Relaxed structures from a DFT study of Al on Ga's site in free-standing monolayer GaS

They can include metastable forms and reference structures, such as a clean host or a free molecule. Learned potentials proposed many of the starting structures, and made any amorphous part.

A slab (AlGa71S72, charge +1, net moment 1 μB), relaxed in HSE06:
144
Lattice="21.5908 0 0 -10.7954 18.6982 0 0 0 21" pbc="T T F"
S 3.614 2.086 8.183
S 7.204 2.078 8.201
S 10.796 2.078 8.198
S 14.388 2.078 8.202
S 17.978 2.086 8.183
S -1.802 5.205 8.191
S 1.803 5.205 8.19
S 5.402 5.199 8.201
S 8.998 5.194 8.198
S 12.594 5.194 8.198
S 16.19 5.199 8.202
S -3.599 8.313 8.199
S 0.001 8.31 8.204
S 3.6 8.313 8.199
S 7.198 8.31 8.198
S 10.796 8.308 8.198
S 14.394 8.31 8.198
S -5.395 11.424 8.199
S -1.798 11.427 8.2
S 1.8 11.427 8.2
S 5.396 11.424 8.199
S 8.995 11.421 8.201
S 12.598 11.421 8.201
S -7.188 14.534 8.19
S -3.598 14.543 8.204
S 0.001 14.542 8.2
S 3.6 14.543 8.204
S 7.19 14.534 8.191
S 10.796 14.526 8.183
S -5.386 17.656 8.19
S -1.795 17.659 8.199
S 1.797 17.659 8.199
S 5.387 17.656 8.191
S 0.001 2.103 8.295
S -8.973 17.646 8.295
S 8.975 17.646 8.295
Ga 0.001 0 9.176
Ga 3.667 0.033 9.271
Ga 7.213 0.001 9.266
Ga 10.796 0.003 9.267
Ga 14.38 0.001 9.266
Ga 17.925 0.033 9.271
Ga 5.419 3.128 9.265
Ga 9.005 3.121 9.267
Ga 12.587 3.121 9.267
Ga 16.173 3.128 9.265
Ga 1.862 3.159 9.271
Ga 19.73 3.159 9.271
Ga -3.607 6.244 9.266
Ga 0.001 6.239 9.267
Ga 3.608 6.244 9.266
Ga 7.206 6.237 9.267
Ga 10.796 6.232 9.266
Ga 14.386 6.237 9.267
Ga 5.402 9.347 9.267
Ga 8.998 9.339 9.267
Ga 12.595 9.339 9.267
Ga 16.191 9.347 9.267
Ga -1.8 9.352 9.268
Ga 1.802 9.352 9.268
Ga 10.796 12.441 9.265
Ga -7.19 12.451 9.266
Ga -3.595 12.462 9.267
Ga 0.001 12.465 9.267
Ga 3.597 12.462 9.268
Ga 7.192 12.451 9.266
Ga 8.991 15.506 9.271
Ga 12.601 15.506 9.271
Ga -5.391 15.578 9.267
Ga -1.794 15.581 9.267
Ga 1.796 15.581 9.268
Ga 5.393 15.578 9.267
Ga 3.672 0.04 11.722
Ga 7.213 0.002 11.731
Ga 10.796 0.003 11.729
Ga 14.38 0.002 11.731
Ga 17.92 0.04 11.722
Ga 5.422 3.13 11.731
Ga 9.005 3.122 11.729
Ga 12.587 3.122 11.729
Ga 16.17 3.13 11.731
Ga 1.871 3.159 11.722
Ga 19.721 3.159 11.722
Ga -3.607 6.245 11.731
Ga 0.001 6.238 11.73
Ga 3.608 6.245 11.731
Ga 7.207 6.237 11.729
Ga 10.796 6.232 11.729
Ga 14.386 6.237 11.729
Ga 5.402 9.347 11.729
Ga 8.997 9.339 11.729
Ga 12.595 9.339 11.729
Ga 16.191 9.347 11.729
Ga -1.8 9.352 11.729
Ga 1.802 9.352 11.729
Ga 10.796 12.438 11.731
Ga -7.19 12.451 11.731
Ga -3.596 12.462 11.729
Ga 0.001 12.465 11.729
Ga 3.597 12.462 11.729
Ga 7.192 12.451 11.731
Ga 8.995 15.498 11.722
Ga 12.597 15.498 11.722
Ga -5.392 15.579 11.73
Ga -1.795 15.581 11.729
Ga 1.796 15.581 11.729
Ga 5.394 15.579 11.73
Al 0.001 0 11.952
S 0.001 2.105 12.708
S -8.971 17.645 12.707
S 8.973 17.645 12.708
S 3.617 2.087 12.817
S 7.205 2.078 12.795
S 10.796 2.078 12.798
S 14.387 2.078 12.795
S 17.975 2.087 12.817
S -1.802 5.203 12.807
S 1.804 5.203 12.807
S 5.403 5.199 12.795
S 8.999 5.195 12.798
S 12.594 5.195 12.798
S 16.189 5.199 12.795
S -3.599 8.313 12.797
S 0.001 8.309 12.793
S 3.6 8.313 12.797
S 7.198 8.31 12.798
S 10.796 8.308 12.798
S 14.394 8.31 12.798
S -5.395 11.424 12.797
S -1.798 11.427 12.797
S 1.799 11.427 12.797
S 5.396 11.424 12.797
S 8.994 11.42 12.795
S 12.598 11.42 12.795
S -7.19 14.535 12.807
S -3.599 14.543 12.793
S 0.001 14.542 12.797
S 3.6 14.543 12.793
S 7.191 14.535 12.807
S 10.796 14.522 12.817
S -5.387 17.658 12.807
S -1.795 17.659 12.797
S 1.797 17.659 12.797
S 5.388 17.658 12.807

A slab (AlGa71S72), relaxed in HSE06:
144
Lattice="21.5908 0 0 -10.7954 18.6982 0 0 0 21" pbc="T T F"
S 0 2.065 8.2
S 3.598 2.077 8.198
S 7.197 2.078 8.198
S 10.796 2.078 8.197
S 14.395 2.078 8.198
S 17.994 2.077 8.199
S -1.799 5.193 8.198
S 1.799 5.193 8.198
S 5.398 5.194 8.198
S 8.996 5.194 8.197
S 12.595 5.194 8.197
S 16.194 5.193 8.198
S -3.598 8.31 8.197
S 0.001 8.31 8.196
S 3.599 8.31 8.197
S 7.197 8.31 8.197
S 10.796 8.31 8.197
S 14.394 8.31 8.197
S -5.398 11.427 8.196
S -1.799 11.427 8.196
S 1.8 11.427 8.197
S 5.398 11.427 8.197
S 8.997 11.427 8.198
S 12.594 11.427 8.197
S -7.197 14.544 8.197
S -3.598 14.543 8.196
S 0.001 14.543 8.196
S 3.599 14.543 8.197
S 7.198 14.544 8.198
S 10.796 14.544 8.198
S -9.007 17.666 8.2
S -5.398 17.66 8.197
S -1.799 17.66 8.197
S 1.8 17.66 8.197
S 5.399 17.66 8.198
S 9.007 17.666 8.2
Ga 0 0 9.339
Ga 7.196 0 9.262
Ga 10.796 0 9.262
Ga 14.395 0 9.263
Ga -1.79 3.11 9.256
Ga 1.79 3.11 9.255
Ga 5.396 3.115 9.262
Ga 8.996 3.116 9.263
Ga 12.595 3.116 9.263
Ga 16.195 3.115 9.263
Ga -3.597 6.232 9.262
Ga 0 6.232 9.262
Ga 3.598 6.232 9.262
Ga 7.197 6.233 9.263
Ga 10.796 6.233 9.263
Ga 14.394 6.233 9.262
Ga -5.397 9.349 9.262
Ga -1.799 9.349 9.262
Ga 1.8 9.349 9.262
Ga 5.398 9.349 9.263
Ga 8.997 9.349 9.263
Ga 12.595 9.349 9.262
Ga -7.197 12.467 9.262
Ga -3.598 12.466 9.261
Ga 0 12.466 9.262
Ga 3.599 12.466 9.262
Ga 7.198 12.467 9.262
Ga 10.796 12.468 9.262
Ga -8.997 15.593 9.255
Ga -5.398 15.582 9.261
Ga -1.799 15.582 9.262
Ga 1.8 15.582 9.262
Ga 5.398 15.582 9.262
Ga 8.997 15.593 9.255
Ga -7.207 18.693 9.255
Ga 7.207 18.693 9.255
Ga 3.601 0.006 11.717
Ga 7.197 0 11.723
Ga 10.796 0 11.724
Ga 14.394 0 11.724
Ga 17.99 0.006 11.718
Ga 1.806 3.115 11.718
Ga 5.4 3.118 11.724
Ga 8.997 3.117 11.724
Ga 12.595 3.117 11.724
Ga 16.191 3.118 11.724
Ga 19.786 3.115 11.718
Ga -3.598 6.233 11.724
Ga 0 6.232 11.723
Ga 3.599 6.233 11.724
Ga 7.198 6.233 11.724
Ga 10.796 6.233 11.724
Ga 14.394 6.233 11.724
Ga -5.397 9.349 11.724
Ga -1.799 9.349 11.723
Ga 1.799 9.349 11.724
Ga 5.398 9.349 11.724
Ga 8.996 9.349 11.724
Ga 12.595 9.349 11.724
Ga -7.197 12.466 11.723
Ga -3.598 12.466 11.723
Ga 0 12.466 11.723
Ga 3.599 12.466 11.724
Ga 7.197 12.466 11.724
Ga 10.796 12.463 11.723
Ga -5.398 15.582 11.722
Ga -1.799 15.582 11.723
Ga 1.8 15.582 11.724
Ga 5.399 15.582 11.723
Ga 9.001 15.577 11.717
Ga 12.591 15.577 11.717
Al 0.001 0 11.853
S 0 2.084 12.804
S 3.6 2.078 12.791
S 7.198 2.078 12.79
S 10.796 2.077 12.79
S 14.394 2.078 12.79
S 17.991 2.079 12.792
S -1.799 5.191 12.787
S 1.799 5.191 12.788
S 5.398 5.194 12.79
S 8.997 5.194 12.79
S 12.595 5.194 12.79
S 16.193 5.195 12.79
S -3.598 8.31 12.789
S 0 8.309 12.789
S 3.598 8.31 12.789
S 7.197 8.311 12.79
S 10.796 8.31 12.79
S 14.395 8.311 12.79
S -5.397 11.427 12.789
S -1.799 11.427 12.788
S 1.799 11.427 12.789
S 5.398 11.427 12.79
S 8.996 11.426 12.79
S 12.595 11.427 12.789
S -7.199 14.545 12.787
S -3.599 14.544 12.788
S 0 14.543 12.789
S 3.6 14.544 12.789
S 7.2 14.545 12.788
S 10.796 14.541 12.791
S -8.991 17.656 12.803
S -5.4 17.661 12.787
S -1.8 17.659 12.789
S 1.8 17.659 12.79
S 5.401 17.661 12.788
S 8.992 17.656 12.803

A slab (AlGa71S72, charge -1, net moment 1 μB), relaxed in HSE06:
144
Lattice="21.5908 0 0 -10.7954 18.6982 0 0 0 21" pbc="T T F"
S -0.014 2.065 8.177
S 3.603 2.073 8.189
S 7.194 2.069 8.207
S 10.792 2.069 8.199
S 14.392 2.07 8.194
S 17.991 2.072 8.198
S -1.801 5.191 8.202
S 1.796 5.178 8.195
S 5.394 5.186 8.206
S 8.992 5.186 8.201
S 12.593 5.186 8.198
S 16.192 5.188 8.197
S -3.598 8.306 8.197
S 0.001 8.301 8.199
S 3.595 8.299 8.2
S 7.193 8.303 8.198
S 10.792 8.304 8.198
S 14.395 8.305 8.198
S -5.397 11.421 8.197
S -1.801 11.42 8.204
S 1.798 11.419 8.197
S 5.397 11.419 8.201
S 8.994 11.42 8.194
S 12.594 11.42 8.197
S -7.197 14.536 8.205
S -3.601 14.54 8.199
S -0.003 14.537 8.198
S 3.598 14.537 8.193
S 7.2 14.54 8.192
S 10.796 14.535 8.199
S -9.008 17.646 8.178
S -5.408 17.656 8.197
S -1.806 17.653 8.201
S 1.798 17.654 8.202
S 5.401 17.654 8.192
S 9.006 17.659 8.165
Ga 9.002 15.611 9.244
Ga 7.23 18.68 9.244
Ga 0.045 0.02 9.349
Ga 3.536 0.011 9.277
Ga 1.784 3.048 9.275
Ga -1.786 3.1 9.255
Ga 5.385 3.103 9.269
Ga 8.991 3.104 9.267
Ga 12.593 3.105 9.262
Ga 16.195 3.104 9.261
Ga -3.594 6.227 9.263
Ga 0.011 6.215 9.264
Ga 3.581 6.212 9.267
Ga 7.188 6.225 9.266
Ga 10.793 6.225 9.264
Ga 14.394 6.226 9.262
Ga -5.394 9.345 9.263
Ga -1.794 9.337 9.265
Ga 1.798 9.339 9.264
Ga 5.39 9.338 9.264
Ga 8.991 9.344 9.262
Ga 12.594 9.343 9.262
Ga -7.195 12.463 9.264
Ga -3.601 12.467 9.265
Ga 0.002 12.46 9.264
Ga 3.596 12.461 9.261
Ga 7.199 12.47 9.26
Ga 10.791 12.465 9.261
Ga -8.999 15.595 9.257
Ga -5.403 15.591 9.266
Ga -1.804 15.577 9.264
Ga 1.8 15.573 9.262
Ga 5.402 15.578 9.254
Ga -3.62 18.685 9.268
Ga -0.008 18.688 9.265
Ga 3.608 18.689 9.26
Ga 3.537 0.025 11.713
Ga 1.795 3.038 11.711
Ga 5.39 3.106 11.733
Ga 8.992 3.103 11.726
Ga 12.593 3.105 11.724
Ga 16.19 3.106 11.719
Ga 19.788 3.106 11.72
Ga -3.595 6.229 11.722
Ga 0.012 6.214 11.725
Ga 3.581 6.213 11.728
Ga 7.189 6.227 11.725
Ga 10.793 6.226 11.723
Ga 14.393 6.227 11.722
Ga -5.394 9.345 11.724
Ga -1.793 9.337 11.725
Ga 1.798 9.34 11.726
Ga 5.391 9.34 11.724
Ga 8.991 9.344 11.723
Ga 12.594 9.343 11.722
Ga -7.193 12.461 11.722
Ga -3.6 12.467 11.725
Ga 0.003 12.461 11.724
Ga 3.597 12.463 11.721
Ga 7.202 12.472 11.719
Ga 10.791 12.46 11.719
Ga -5.402 15.592 11.727
Ga -1.803 15.577 11.727
Ga 1.802 15.573 11.721
Ga 5.405 15.58 11.716
Ga 9.012 15.598 11.707
Ga 12.592 15.574 11.722
Ga -3.618 18.684 11.729
Ga -0.006 18.688 11.725
Ga 3.612 18.69 11.72
Ga 7.224 18.696 11.707
Al 0.058 0.028 11.83
S -0.023 2.087 12.835
S 3.607 2.077 12.819
S 7.198 2.069 12.792
S 10.795 2.069 12.792
S 14.392 2.069 12.789
S 17.984 2.07 12.783
S -1.803 5.189 12.785
S 1.796 5.174 12.794
S 5.396 5.19 12.791
S 8.994 5.187 12.79
S 12.594 5.185 12.788
S 16.192 5.187 12.787
S -3.598 8.305 12.792
S 0.002 8.3 12.791
S 3.596 8.302 12.791
S 7.194 8.306 12.791
S 10.792 8.305 12.787
S 14.394 8.305 12.788
S -5.396 11.42 12.792
S -1.799 11.421 12.785
S 1.801 11.421 12.789
S 5.4 11.425 12.782
S 8.993 11.421 12.789
S 12.593 11.42 12.787
S -7.196 14.532 12.787
S -3.6 14.54 12.793
S 0.002 14.538 12.79
S 3.604 14.54 12.787
S 7.207 14.549 12.779
S 10.79 14.532 12.783
S -8.994 17.625 12.835
S -5.41 17.657 12.797
S -1.802 17.652 12.792
S 1.804 17.654 12.783
S 5.414 17.656 12.779
S 9.017 17.666 12.799

A slab (AlGa71S72, charge -2), relaxed in HSE06:
144
Lattice="21.5908 0 0 -10.7954 18.6982 0 0 0 21" pbc="T T F"
S -0.007 2.069 8.188
S 3.601 2.079 8.191
S 7.194 2.079 8.196
S 10.798 2.078 8.194
S 14.391 2.079 8.194
S 17.994 2.081 8.192
S -1.8 5.192 8.195
S 1.798 5.191 8.211
S 5.398 5.191 8.196
S 8.996 5.194 8.209
S 12.595 5.19 8.194
S 16.193 5.194 8.208
S -3.6 8.313 8.196
S 0.004 8.311 8.193
S 3.596 8.311 8.197
S 7.198 8.312 8.195
S 10.792 8.313 8.195
S 14.399 8.313 8.193
S -5.396 11.425 8.195
S -1.799 11.427 8.213
S 1.8 11.423 8.196
S 5.398 11.427 8.211
S 8.996 11.424 8.194
S 12.594 11.426 8.208
S -7.199 14.544 8.195
S -3.596 14.546 8.193
S -0.002 14.546 8.197
S 3.603 14.545 8.193
S 7.197 14.547 8.194
S 10.799 14.543 8.192
S -9.007 17.658 8.188
S -5.401 17.66 8.211
S -1.8 17.657 8.196
S 1.8 17.66 8.211
S 5.401 17.657 8.193
S 9.005 17.665 8.2
Ga 0.018 0.01 9.34
Ga 3.567 0.005 9.262
Ga 7.204 0.006 9.27
Ga 10.784 0.006 9.269
Ga 14.411 0.006 9.269
Ga 17.997 0.004 9.257
Ga -1.79 3.11 9.253
Ga 1.788 3.087 9.262
Ga 5.393 3.114 9.263
Ga 8.997 3.102 9.269
Ga 12.595 3.115 9.262
Ga 16.196 3.101 9.267
Ga -3.586 6.239 9.269
Ga -0.011 6.239 9.268
Ga 3.607 6.236 9.27
Ga 7.185 6.24 9.269
Ga 10.809 6.24 9.269
Ga 14.383 6.242 9.269
Ga -5.396 9.35 9.263
Ga -1.795 9.334 9.27
Ga 1.799 9.348 9.264
Ga 5.397 9.336 9.269
Ga 8.995 9.35 9.262
Ga 12.598 9.335 9.269
Ga -7.185 12.473 9.269
Ga -3.61 12.477 9.27
Ga 0.015 12.473 9.271
Ga 3.587 12.475 9.27
Ga 7.211 12.478 9.269
Ga 10.783 12.476 9.267
Ga -8.998 15.594 9.253
Ga -5.398 15.569 9.268
Ga -1.8 15.582 9.263
Ga 1.803 15.567 9.27
Ga 5.4 15.584 9.261
Ga 9.002 15.584 9.257
Ga 3.575 0.016 11.714
Ga 7.205 0.006 11.723
Ga 10.785 0.006 11.724
Ga 14.413 0.007 11.722
Ga 17.987 0.018 11.711
Ga 1.802 3.088 11.714
Ga 5.397 3.116 11.73
Ga 8.998 3.102 11.723
Ga 12.594 3.116 11.73
Ga 16.192 3.103 11.721
Ga 19.785 3.115 11.722
Ga -3.586 6.241 11.721
Ga -0.011 6.239 11.722
Ga 3.608 6.236 11.723
Ga 7.186 6.241 11.723
Ga 10.81 6.24 11.722
Ga 14.383 6.243 11.723
Ga -1.794 9.334 11.724
Ga 1.799 9.348 11.731
Ga 5.397 9.337 11.724
Ga 8.995 9.349 11.73
Ga 12.598 9.335 11.723
Ga -5.396 9.35 11.73
Ga -7.183 12.472 11.721
Ga -3.609 12.477 11.724
Ga 0.015 12.474 11.724
Ga 3.588 12.476 11.724
Ga 7.213 12.479 11.722
Ga 10.783 12.471 11.721
Ga -5.398 15.569 11.721
Ga -1.8 15.582 11.731
Ga 1.804 15.567 11.723
Ga 5.402 15.585 11.728
Ga 9.009 15.568 11.711
Ga 12.59 15.576 11.722
Al 0.016 0.009 11.839
S -0.009 2.084 12.812
S 3.602 2.079 12.801
S 7.195 2.079 12.797
S 10.798 2.079 12.798
S 14.391 2.079 12.798
S 17.991 2.081 12.797
S -1.8 5.19 12.794
S 1.798 5.188 12.779
S 5.398 5.192 12.797
S 8.997 5.194 12.783
S 12.596 5.191 12.797
S 16.193 5.195 12.782
S -3.599 8.312 12.797
S 0.004 8.31 12.8
S 3.597 8.31 12.798
S 7.199 8.312 12.798
S 10.793 8.313 12.797
S 14.398 8.313 12.799
S -5.397 11.425 12.797
S -1.799 11.427 12.781
S 1.802 11.424 12.798
S 5.401 11.429 12.782
S 8.996 11.423 12.798
S 12.595 11.426 12.782
S -7.201 14.544 12.793
S -3.597 14.547 12.799
S -0.001 14.547 12.798
S 3.606 14.547 12.799
S 10.798 14.54 12.797
S 7.203 14.551 12.793
S -8.994 17.648 12.812
S -5.403 17.661 12.778
S -1.8 17.658 12.797
S 1.803 17.661 12.782
S 5.407 17.66 12.794
S 8.997 17.661 12.794

A slab (AlGa71S72, charge +2), relaxed in rev-vdW-DF2:
144
Lattice="21.6599 0 0 -10.83 18.7581 0 0 0 21" pbc="T T F"
S 3.641 2.103 8.144
S 18.018 2.103 8.144
S 10.829 14.553 8.144
S 7.233 2.088 8.171
S 10.83 2.085 8.169
S 14.426 2.088 8.171
S 0 2.204 8.18
S -1.814 5.222 8.175
S 1.813 5.222 8.176
S 5.425 5.221 8.171
S 9.028 5.213 8.168
S 12.631 5.213 8.168
S 16.234 5.221 8.171
S -3.612 8.342 8.17
S 0 8.335 8.176
S 3.612 8.342 8.17
S 7.22 8.337 8.169
S 10.83 8.333 8.169
S 14.439 8.337 8.169
S 9.021 11.449 8.171
S 12.638 11.45 8.171
S -5.412 11.459 8.17
S -1.805 11.464 8.174
S 1.804 11.464 8.175
S 5.411 11.459 8.17
S -7.215 14.577 8.175
S -3.612 14.591 8.177
S 0 14.59 8.175
S 3.611 14.591 8.176
S 7.215 14.577 8.176
S -8.922 17.656 8.178
S -5.402 17.718 8.175
S -1.8 17.715 8.17
S 1.799 17.715 8.17
S 5.401 17.718 8.176
S 8.921 17.656 8.178
Ga 0 0 8.409
Ga 7.253 0.009 9.268
Ga 10.83 0.006 9.268
Ga 14.406 0.009 9.268
Ga 3.706 0.067 9.272
Ga 17.953 0.066 9.272
Ga 9.041 3.138 9.267
Ga 12.618 3.138 9.267
Ga 1.911 3.177 9.273
Ga 5.464 3.155 9.265
Ga 16.195 3.155 9.265
Ga 19.748 3.178 9.272
Ga -0.001 6.268 9.272
Ga 3.634 6.277 9.268
Ga 7.238 6.261 9.267
Ga 10.83 6.253 9.267
Ga 14.422 6.261 9.267
Ga 18.025 6.277 9.268
Ga -1.808 9.384 9.269
Ga 1.807 9.384 9.269
Ga 5.419 9.376 9.268
Ga 9.026 9.359 9.267
Ga 12.633 9.359 9.267
Ga 16.24 9.377 9.268
Ga 10.829 12.448 9.265
Ga -3.607 12.501 9.269
Ga 0 12.506 9.27
Ga 3.607 12.501 9.269
Ga 7.211 12.472 9.268
Ga 14.448 12.473 9.268
Ga 9.034 15.515 9.273
Ga 12.626 15.514 9.272
Ga -5.402 15.624 9.272
Ga -1.8 15.632 9.269
Ga 1.799 15.632 9.269
Ga 5.401 15.624 9.272
Ga 7.253 0.009 11.731
Ga 10.83 0.006 11.731
Ga 14.407 0.009 11.731
Ga 3.71 0.07 11.726
Ga 17.95 0.07 11.726
Ga 9.041 3.138 11.729
Ga 12.618 3.138 11.73
Ga 1.915 3.178 11.726
Ga 5.466 3.156 11.733
Ga 16.193 3.156 11.733
Ga 19.744 3.178 11.725
Ga 0 6.267 11.729
Ga 3.634 6.277 11.731
Ga 7.238 6.262 11.73
Ga 10.83 6.253 11.73
Ga 14.421 6.262 11.729
Ga 18.026 6.277 11.731
Ga -1.808 9.384 11.731
Ga 1.807 9.384 11.731
Ga 5.419 9.377 11.731
Ga 9.026 9.359 11.73
Ga 12.633 9.359 11.73
Ga 16.24 9.376 11.731
Ga 10.83 12.446 11.733
Ga -3.607 12.501 11.731
Ga 0 12.506 11.731
Ga 3.607 12.501 11.731
Ga 7.211 12.473 11.731
Ga 14.449 12.473 11.731
Ga 9.035 15.511 11.726
Ga 12.624 15.511 11.726
Ga -5.404 15.625 11.73
Ga -1.8 15.632 11.731
Ga 1.799 15.631 11.731
Ga 5.403 15.625 11.73
Al 0 0 12.643
S 7.235 2.089 12.827
S 10.83 2.085 12.828
S 14.425 2.089 12.827
S 0 2.183 12.795
S -1.816 5.221 12.824
S 1.815 5.221 12.825
S 5.426 5.222 12.827
S 9.029 5.213 12.828
S 12.631 5.213 12.828
S 16.234 5.222 12.826
S -3.613 8.342 12.829
S 0 8.334 12.824
S 3.612 8.342 12.829
S 7.22 8.337 12.828
S 10.83 8.332 12.828
S 14.439 8.337 12.828
S 9.021 11.448 12.827
S 12.639 11.448 12.827
S -5.412 11.459 12.829
S -1.805 11.464 12.825
S 1.804 11.464 12.825
S 5.411 11.459 12.829
S -7.217 14.576 12.825
S -3.613 14.591 12.824
S 0 14.59 12.825
S 3.612 14.591 12.824
S 7.216 14.576 12.824
S -8.939 17.667 12.795
S -5.401 17.72 12.824
S -1.799 17.716 12.829
S 1.799 17.716 12.829
S 5.401 17.72 12.824
S 8.939 17.667 12.796
S 3.644 2.104 12.856
S 18.015 2.104 12.855
S 10.83 14.55 12.855

A slab (AlGa71S72, charge +1, net moment 1 μB), relaxed in rev-vdW-DF2:
144
Lattice="21.6599 0 0 -10.83 18.7581 0 0 0 21" pbc="T T F"
S 0 2.075 8.224
S 3.616 2.087 8.18
S 7.221 2.083 8.174
S 10.83 2.082 8.185
S 14.441 2.083 8.174
S 18.045 2.087 8.181
S -1.805 5.216 8.171
S 1.806 5.216 8.17
S 5.414 5.211 8.173
S 9.023 5.209 8.192
S 12.638 5.209 8.192
S 16.247 5.211 8.174
S -3.61 8.335 8.178
S 0 8.335 8.18
S 3.611 8.335 8.178
S 7.219 8.338 8.183
S 10.83 8.34 8.192
S 14.443 8.338 8.184
S -5.416 11.463 8.179
S -1.807 11.462 8.192
S 1.808 11.462 8.193
S 5.418 11.463 8.179
S 9.025 11.464 8.175
S 12.637 11.464 8.175
S -7.214 14.585 8.174
S -3.611 14.59 8.18
S 0 14.592 8.192
S 3.612 14.59 8.18
S 7.216 14.585 8.174
S 10.831 14.581 8.187
S -9.031 17.72 8.237
S -5.408 17.713 8.173
S -1.805 17.717 8.177
S 1.806 17.717 8.177
S 5.409 17.714 8.17
S 9.032 17.719 8.229
Ga 3.631 0.004 9.262
Ga 7.223 0.001 9.269
Ga 14.439 0.001 9.268
Ga 18.031 0.002 9.26
Ga -1.815 3.141 9.262
Ga 1.815 3.141 9.259
Ga 5.424 3.131 9.268
Ga 9.023 3.119 9.27
Ga 12.638 3.119 9.269
Ga 16.237 3.132 9.269
Ga -3.611 6.253 9.27
Ga 0.001 6.251 9.268
Ga 3.612 6.252 9.268
Ga 7.213 6.254 9.269
Ga 10.83 6.253 9.269
Ga 14.448 6.254 9.269
Ga -5.411 9.381 9.27
Ga -1.806 9.372 9.27
Ga 1.807 9.371 9.269
Ga 5.413 9.38 9.27
Ga 9.02 9.385 9.27
Ga 12.64 9.385 9.269
Ga -7.22 12.502 9.272
Ga -3.616 12.508 9.27
Ga 0 12.506 9.269
Ga 3.618 12.508 9.27
Ga 7.222 12.502 9.272
Ga 10.83 12.492 9.272
Ga -5.414 15.631 9.27
Ga -1.81 15.636 9.27
Ga 1.811 15.636 9.269
Ga 5.416 15.633 9.268
Ga 9.018 15.615 9.264
Ga 12.644 15.612 9.265
Ga 0.001 18.754 9.27
Ga -0.001 0.003 9.359
Ga 3.641 0.016 11.723
Ga 7.224 0.001 11.73
Ga 14.438 0.001 11.729
Ga 18.018 0.015 11.722
Ga 1.832 3.144 11.72
Ga 5.429 3.134 11.729
Ga 9.023 3.119 11.732
Ga 12.638 3.119 11.731
Ga 16.233 3.134 11.729
Ga 19.827 3.145 11.723
Ga 0 6.25 11.729
Ga -3.611 6.254 11.731
Ga 3.613 6.253 11.729
Ga 7.213 6.254 11.731
Ga 10.83 6.252 11.732
Ga 14.448 6.254 11.731
Ga -5.411 9.381 11.731
Ga -1.806 9.372 11.731
Ga 1.806 9.371 11.731
Ga 5.413 9.38 11.731
Ga 9.02 9.383 11.732
Ga 12.64 9.383 11.731
Ga -7.219 12.502 11.732
Ga -3.616 12.508 11.732
Ga 0 12.506 11.732
Ga 3.617 12.508 11.731
Ga 7.22 12.502 11.732
Ga 10.83 12.487 11.732
Ga -5.415 15.631 11.73
Ga -1.81 15.637 11.731
Ga 1.811 15.637 11.731
Ga 5.417 15.632 11.729
Ga 9.021 15.596 11.727
Ga 12.639 15.595 11.728
Ga 0 18.753 11.731
Al -0.003 0.001 11.886
S 0 2.099 12.794
S 3.618 2.09 12.82
S 7.22 2.083 12.827
S 10.83 2.082 12.817
S 14.441 2.082 12.826
S 18.042 2.089 12.821
S -1.806 5.213 12.828
S 1.807 5.213 12.825
S 5.414 5.211 12.826
S 9.023 5.209 12.809
S 12.638 5.209 12.808
S 16.246 5.212 12.827
S -3.61 8.335 12.823
S 0 8.332 12.821
S 3.611 8.334 12.822
S 7.218 8.337 12.818
S 10.83 8.339 12.809
S 14.443 8.337 12.816
S -5.415 11.463 12.824
S -1.807 11.462 12.81
S 1.808 11.461 12.808
S 5.416 11.462 12.824
S 9.023 11.461 12.829
S 12.638 11.461 12.828
S -7.216 14.586 12.83
S -3.612 14.591 12.822
S 0.001 14.593 12.81
S 3.614 14.591 12.82
S 7.216 14.586 12.829
S 10.83 14.577 12.822
S -9.013 17.708 12.791
S -5.411 17.715 12.826
S -1.805 17.717 12.824
S 1.807 17.717 12.823
S 5.412 17.715 12.826
S 9.01 17.708 12.793
